Relaxed surfaces of Ba3IrO6 (P21/c)

Miller indices refer to the conventional cell with roughly a = 10.6 Å, b = 6.2 Å, c = 10.3 Å, beta = 108.0°. A slab's termination, or an adsorbate's site, needn't be the most stable one. Unless it was free, the lattice is the bulk crystal's, which may come from another functional.

A (001) slab (24 Ba, 8 Ir and 48 O atoms), relaxed in r2SCAN:
80
Lattice="6.2489 0 0 0 10.5885 0 0 0 35.129" pbc="T T F"
Ba 3.738 8.258 8.135
O 5.398 6.348 8.547
O 1.768 2.341 9.088
Ba 3.241 4.632 9.139
O 3.168 10.542 9.084
Ba 6.207 0.383 9.218
O 4.55 2.362 9.296
O 1.658 7.548 9.261
O 5.354 8.555 10.08
Ir 3.059 1.548 10.206
Ir 0.059 6.802 10.176
O 1.086 5.209 10.434
O 4.838 5.918 11.111
O 1.557 0.724 11.257
O 4.355 0.722 11.441
O 3.051 3.104 11.382
Ba 2.807 8.959 11.366
Ba 6.057 3.188 11.57
O 0.8 7.42 11.89
Ba 2.789 5.543 12.606
Ba 5.898 9.829 12.811
O 3.958 7.948 13.455
Ba 2.971 1.684 13.732
O 1.216 4.021 13.869
O 6.214 1.653 13.971
Ba 5.943 6.369 14.037
O 4.721 3.969 14.124
O 1.813 9.539 14.168
Ir 6.248 3.197 15.118
O 2.009 6.906 15.129
Ir 3.133 8.485 15.14
O 4.252 10.066 15.146
O 1.53 2.435 16.099
O 4.451 7.421 16.098
Ba 0.34 0.039 16.215
O 0.027 4.744 16.27
O 5.03 2.377 16.374
Ba 3.26 4.685 16.473
O 2.308 9.02 16.818
Ba 0.36 7.149 17.479
Ba 3.485 0.83 17.648
O 5.432 9.547 18.309
Ba 0.136 3.294 18.654
O 1.905 5.602 18.754
O 3.152 3.235 18.857
Ba 3.465 7.94 18.912
O 1.327 0.557 19.029
O 4.655 5.544 19.029
O 5.133 1.073 19.998
Ir 3.123 4.782 20.01
O 1.128 8.501 19.982
Ir 0.009 10.083 19.988
O 1.596 4.009 21.003
O 4.937 9.029 20.96
Ba 2.818 1.61 21.09
O 3.089 6.326 21.156
O 4.34 3.958 21.259
Ba 6.095 6.294 21.396
O 0.833 0.032 21.672
Ba 2.773 8.739 22.317
Ba 5.914 2.436 22.523
O 3.924 0.559 23.237
Ba 2.932 4.79 23.558
O 6.176 4.875 23.746
O 1.231 7.257 23.687
Ba 5.931 9.608 23.761
O 4.681 7.255 23.87
O 1.714 2.063 24.017
O 4.211 2.769 24.696
Ir 6.183 6.431 24.921
Ir 3.183 1.177 24.952
O 2.226 10.013 25.045
O 1.425 5.617 25.832
O 4.779 0.427 25.867
Ba 3.083 7.597 25.909
Ba 0.118 3.348 25.99
O 4.891 5.638 26.039
O 0.043 8.025 26.043
O 2.273 1.63 26.581
Ba 0.612 10.309 26.992

A (010) slab (24 Ba, 8 Ir and 48 O atoms), relaxed in r2SCAN:
80
Lattice="10.2674 0 0 -3.2923 10.0637 0 0 0 28.7845" pbc="T T F"
O 6.021 9.166 8.523
O 0.922 1.218 8.642
O 8.56 5.074 8.838
O 1.982 5.17 8.84
O 4.136 3.402 8.891
Ba 6.884 6.88 9.246
Ba 6.914 3.208 9.324
Ba 0.101 3.434 9.648
Ir -0.028 0.109 9.81
Ir 3.523 4.919 9.826
O 8.684 1.302 9.911
Ba -0.047 6.865 9.939
O -1.766 8.954 9.886
Ba 3.728 9.203 10.004
Ba 3.14 1.066 10.094
O 5.364 5.116 10.472
O 3.259 6.68 10.572
O 5.743 1.056 11.242
O 6.081 9.032 11.19
O 0.774 1.195 11.337
O 2.97 3.914 11.28
O 0.93 8.844 11.475
O 7.942 3.657 11.658
O 8.063 6.506 11.691
O 0.099 5.022 11.883
Ba 5.288 3.346 12.51
Ba 5.461 7.032 12.579
O 3.426 8.96 12.682
O 3.522 1.067 12.839
Ba 8.606 1.111 12.783
Ir -1.641 5.032 12.82
Ir 1.814 10.024 12.768
Ba -1.578 8.991 12.915
Ba 1.899 6.662 12.972
Ba 1.557 2.995 13.169
O 6.905 5.049 13.749
O 6.017 1.127 14.007
O -1.055 3.587 13.99
O -1.01 6.393 14.075
O 1.164 8.931 14.239
O 6.297 8.932 14.543
O 4.124 6.393 14.707
O 0.884 1.128 14.775
O 4.079 3.587 14.792
O 1.772 5.049 15.033
Ba 6.691 2.995 15.612
Ba 7.033 6.662 15.81
O 8.656 1.067 15.943
Ba 3.556 8.991 15.866
Ba 3.473 1.111 15.997
Ir 3.493 5.032 15.962
Ir 6.948 10.025 16.014
O -1.707 8.96 16.1
Ba 0.327 7.033 16.202
Ba 0.155 3.346 16.271
O 5.233 5.022 16.899
O 2.809 3.657 17.123
O 2.929 6.506 17.091
O 6.064 8.845 17.307
O 5.907 1.195 17.445
O 0.61 1.056 17.54
O 8.103 3.915 17.501
O 0.948 9.032 17.592
O -1.876 6.68 18.211
O 0.23 5.117 18.309
Ba 8.274 1.065 18.687
Ba 5.087 6.865 18.842
Ba -1.405 9.204 18.778
O 3.551 1.302 18.871
O 3.368 8.954 18.896
Ir 5.106 0.11 18.972
Ir 8.657 4.919 18.956
Ba 5.235 3.434 19.133
Ba 1.781 3.209 19.457
Ba 1.751 6.88 19.535
O -0.997 3.402 19.89
O 3.427 5.074 19.944
O 7.116 5.169 19.943
O 6.056 1.218 20.14
O 0.888 9.167 20.26

A (11-2) slab (36 Ba, 12 Ir and 72 O atoms, net moment 2 μB), relaxed in r2SCAN with the first 46 atoms held:
120
Lattice="12.2949 0 0 -3.1935 13.3709 0 0 0 28.3394" pbc="T T F"
O 2.059 2.992 11.845
O -0.672 5.832 12.039
Ba 5.717 11.661 12.089
O 1.794 7.062 12.291
Ba 5.944 0.427 12.523
O 7.789 7.277 12.549
O -0.582 8.566 12.499
Ba 0.451 0.139 12.605
O 3.271 0.63 12.589
O 9.786 0.663 12.597
O 5.041 7.075 12.584
O 7.605 2.393 13.046
Ir 3.389 2.512 13.165
Ir 9.537 2.512 13.165
O 11.469 2.631 13.283
O 3.507 4.395 13.74
O 9.288 4.361 13.732
Ba 6.328 4.885 13.725
O -1.456 11.32 13.745
Ba 0.835 4.597 13.806
O 4.167 9.829 13.831
O 8.091 11.118 13.781
O 1.791 11.333 14.038
Ba 10.163 6.734 14.241
O 4.258 12.563 14.291
O 4.72 2.032 14.484
O 2.041 2.186 14.502
Ba 3.116 7.234 14.5
Ba 6.71 8.803 14.717
O 9.615 9.117 14.911
Ba 0.126 9.344 14.905
O 9.491 1.949 15.03
Ir 3.381 11.037 15.129
Ir 9.528 11.037 15.129
O 0.464 6.754 15.227
O -2.854 12.957 15.347
Ba 6.636 12.73 15.352
Ba 0.052 13.271 15.54
Ba 6.839 1.469 15.757
O 7.914 6.517 15.755
O 5.235 6.671 15.773
Ba -0.208 1.969 16.016
O 2.504 9.511 15.966
O 4.97 10.741 16.219
O 2.594 12.245 16.426
Ba 9.12 4.106 16.451
O 7.994 12.545 8.039
O 2.882 11.172 8.073
O -1.484 12.742 8.125
Ba -0.217 10.459 8.541
Ba 6.907 10.069 8.8
O 9.506 10.445 8.949
Ir -2.912 12.338 9.277
O 5.163 11.86 9.501
Ir 3.206 12.181 9.461
O 6.758 0.618 9.6
Ba 9.824 0.612 9.636
O 1.266 12.485 9.729
O 0.166 0.91 9.906
Ba 2.867 0.977 9.872
O 4.99 7.384 9.899
O 7.739 7.732 9.874
O 0.993 5.984 10.022
O -1.319 7.669 10.076
O 1.047 8.927 10.332
Ba 6.99 3.068 10.554
O 7.983 11.929 10.646
Ba -0.159 3.552 10.674
O -1.549 12.033 10.691
Ba 9.308 5.911 10.795
Ba 3.518 5.364 11.042
O 6.572 5.414 10.986
Ir 0.214 7.349 11.126
O 9.563 3.078 11.187
Ir 6.395 7.383 11.171
O 3.162 11.501 11.166
Ba 3.465 8.913 11.277
O 6.276 9.291 11.417
Ba 9.288 9.644 11.62
O 4.748 2.837 11.773
Ba 0.441 11.072 11.914
Ba 3.509 3.749 16.48
O 6.43 4.322 16.546
O 0.727 4.441 16.545
O -1.344 10.95 16.488
O 8.25 10.751 16.588
O 10.757 6.032 17.006
Ir 6.556 6.202 17.118
Ir 0.402 6.258 17.124
O 2.34 6.497 17.268
Ba 9.376 8.297 17.39
O 1.94 1.498 17.579
O 4.804 1.723 17.556
O 0.036 8.089 17.601
O 6.731 8.085 17.59
O 10.451 0.152 17.68
Ba 4.159 8.486 17.672
O 8.093 1.757 17.92
Ba 1.204 10.44 18.104
O 10.727 2.93 18.15
O 7.953 5.701 18.399
O 5.187 5.896 18.447
Ba -2.486 12.733 18.394
Ba 6.16 11.178 18.543
O 0.369 12.836 18.515
Ir 3.451 1.346 18.958
O 0.376 5.649 19.027
Ba 3.197 13.099 19.015
Ir 9.719 1.422 19.052
O 3.606 10.499 19.053
O 3.246 3.349 19.193
Ba 6.374 3.4 19.167
Ba 10.134 5.043 19.533
Ba 0.629 2.894 19.565
Ba 2.9 5.73 19.575
O 5.618 13.308 19.803
O 11.298 1.031 19.992
O 2.103 0.942 20.185
O 4.845 1.381 20.201
O 9.037 2.814 20.177

A (101) slab (24 Ba, 8 Ir and 48 O atoms), relaxed in r2SCAN:
80
Lattice="6.2489 0 0 0 16.8861 0 0 0 27.9735" pbc="T T F"
O 1.594 12.327 8.202
O 4.523 12.479 8.297
O 3.849 5.292 8.444
O 1.465 3.693 8.489
O 3.905 2.381 8.571
Ba 0.078 5.638 8.915
Ba 3.085 16.831 9.237
O 3.167 10.395 9.411
Ba 6.116 10.596 9.394
Ir 3.023 12.337 9.379
Ir 3.109 3.853 9.478
O 2.898 14.295 9.559
Ba 6.218 1.899 9.696
Ba 6.243 14.109 9.688
Ba 3.39 7.674 9.84
O 2.23 5.327 10.524
O 4.747 3.898 10.625
O 1.158 16.507 10.718
O 2.292 2.616 10.758
O 1.486 12.227 10.833
O 1.287 8.417 10.935
O 4.368 12.392 10.941
O 4.75 16.572 11.072
O 5.477 6.627 11.257
O 5.072 9.263 11.521
Ba 2.81 10.417 12.102
Ba 0.478 4.27 12.211
Ba 3.007 14.378 12.203
O 0.057 14.603 12.336
Ir 0.049 16.527 12.308
O 6.243 1.571 12.379
Ir 0.028 8.017 12.369
Ba 3.449 1.612 12.808
Ba 3.576 5.56 12.806
Ba 5.909 11.942 12.928
O 1.251 6.765 13.236
O 0.783 9.44 13.454
O 1.598 16.51 13.527
O 4.989 7.596 13.777
O 5.117 16.531 13.832
O 1.993 3.681 14.144
O 1.865 12.616 14.2
O 4.723 3.702 14.449
O 3.907 10.772 14.523
O 4.375 13.447 14.74
Ba 2.785 8.271 15.048
Ba 0.324 1.715 15.168
Ba 0.451 14.653 15.17
O 3.119 1.756 15.597
O 3.181 5.61 15.64
Ir 3.153 12.196 15.607
Ir 3.174 3.686 15.668
Ba 6.131 5.835 15.773
Ba 3.603 15.943 15.764
Ba 5.934 9.796 15.874
O 1.948 10.95 16.456
O 2.353 13.586 16.719
O 1.626 3.64 16.904
O 1.244 7.821 17.035
O 4.412 11.797 17.041
O 4.61 7.985 17.143
O 5.418 0.713 17.219
O 4.283 3.706 17.258
O 1.623 16.315 17.352
O 5.354 14.886 17.451
Ba 0.266 12.539 18.136
Ba 3.094 1.428 18.28
Ba 3.118 6.103 18.288
O 6.023 5.918 18.417
Ir 6.234 16.36 18.499
Ir 6.147 7.876 18.598
Ba 2.992 9.616 18.582
O 0.043 9.817 18.565
Ba 6.209 3.38 18.738
Ba 3.203 14.575 19.061
O 0.781 0.945 19.406
O 0.725 14.921 19.532
O 4.59 16.52 19.487
O 1.399 7.733 19.679
O 4.718 7.885 19.774

A (10-1) slab (24 Ba, 8 Ir and 48 O atoms), relaxed in r2SCAN with the first 38 atoms held:
80
Lattice="6.2489 0 0 0 12.2445 0 0 0 32.4932" pbc="T T F"
Ba 3.457 12.093 12.54
O 3.088 9.335 12.6
Ba 6.131 9.15 12.683
Ba 3.006 6.566 12.884
Ba 0.333 3.623 13.027
O 6.212 6.381 12.967
O 5.431 1.294 13.447
O 1.127 11.569 13.631
Ba 3.48 2.944 14.533
O 4.93 11.107 14.623
O 1.223 7.891 14.793
Ir 0 0.274 14.893
O 1.53 5.152 14.875
Ir 0 6.396 14.893
O 4.719 7.64 14.911
O 5.026 4.901 14.993
O 1.319 1.685 15.163
Ba 2.769 9.847 15.252
O 5.122 1.222 16.155
O 0.818 11.498 16.339
O 0.037 6.41 16.819
Ba 5.916 9.169 16.759
Ba 3.243 6.226 16.902
Ba 0.118 3.641 17.103
Ba 2.792 0.698 17.246
O 3.161 3.457 17.186
O 3.942 10.614 17.667
O 1.998 8.645 17.851
Ba 5.893 0.02 18.753
O 4.443 8.183 18.842
O 1.901 4.966 19.012
O 1.595 2.227 19.094
Ir 3.124 3.471 19.112
O 4.654 4.716 19.13
Ir 3.124 9.594 19.112
O 4.348 1.976 19.213
O 1.806 11.005 19.382
Ba 0.356 6.923 19.472
O 0.553 5.438 8.084
Ba 6.134 3.051 8.183
O 5.929 12.159 8.379
Ba 3.459 0.009 8.74
Ba 2.675 6.351 8.654
O 3.207 9.355 8.717
Ba 0.026 9.781 8.835
O 4.02 4.217 9.233
O 1.96 2.273 9.447
O 4.454 1.826 10.393
Ba 5.86 5.869 10.407
O 1.589 8.088 10.585
Ir 3.102 9.308 10.636
O 1.889 10.834 10.558
Ir 3.146 3.236 10.666
O 4.344 7.848 10.693
O 4.64 10.594 10.723
O 1.866 4.672 10.927
Ba 0.361 0.607 10.955
O 4.26 4.147 11.963
O 2.326 2.214 12.11
O 4.28 10.539 20.351
O 2.32 8.569 20.555
Ba 3.349 6.22 21.048
O 3.036 3.478 21.056
Ba 0.081 3.343 21.184
O 0.146 0.566 21.256
Ba 3.136 0.609 21.391
Ba 0.378 9.979 21.483
O 5.306 7.755 21.842
O 5.037 5.211 22.726
O 1.376 5.425 22.776
Ir 0.107 0.548 23.109
Ir 0.005 6.674 23.108
O 4.959 1.842 23.19
O 1.389 1.948 23.246
O 1.536 11.527 23.239
O 1.337 7.99 23.31
O 5.087 11.408 23.311
Ba 3.55 9.271 23.418
Ba 3.208 3.671 23.728
O 5.143 7.34 24.416
